Relaxed surfaces of TlInS2 (P63/mmc)

Miller indices refer to the conventional cell with roughly a = 3.8 Å, c = 14.9 Å. A slab's termination, or an adsorbate's site, needn't be the most stable one. Unless it was free, the lattice is the bulk crystal's, which may come from another functional.

A (10-10) slab (12 In, 24 S and 12 Tl atoms), relaxed in r2SCAN+rVV10 with the first 16 atoms held:
48
Lattice="3.7967 0 0 0 14.7093 0 0 0 35.2245" pbc="T T F"
S 0 1.432 14.872
S 0 5.923 14.872
Tl 0 11.032 14.872
In 1.898 0 15.968
In 1.898 7.355 15.968
Tl 0 3.677 17.064
S 0 8.786 17.064
S 0 13.278 17.064
S 1.898 1.432 18.16
S 1.898 5.923 18.16
Tl 1.898 11.032 18.16
In 0 0 19.256
In 0 7.355 19.256
Tl 1.898 3.677 20.352
S 1.898 8.786 20.352
S 1.898 13.278 20.352
Tl 1.898 3.677 6.939
S 0 1.473 8.106
S 0 5.881 8.106
In 1.898 0.315 9.415
In 1.898 7.039 9.415
S 0 8.656 10.252
S 0 13.408 10.252
Tl 0 3.677 10.409
Tl 1.898 11.032 11.218
S 1.898 1.519 11.659
S 1.898 5.836 11.659
In 0 7.399 12.623
In 0 14.665 12.623
S 1.898 8.831 13.691
S 1.898 13.233 13.691
Tl 1.898 3.677 13.852
Tl 0 11.032 21.373
S 0 1.477 21.533
S 0 5.878 21.533
In 1.898 0.044 22.602
In 1.898 7.311 22.602
S 0 8.873 23.566
S 0 13.191 23.566
Tl 0 3.677 24.006
Tl 1.898 11.032 24.815
S 1.898 1.302 24.973
S 1.898 6.053 24.973
In 0 7.67 25.809
In 0 14.394 25.809
S 1.898 8.828 27.118
S 1.898 13.236 27.118
Tl 0 11.032 28.285
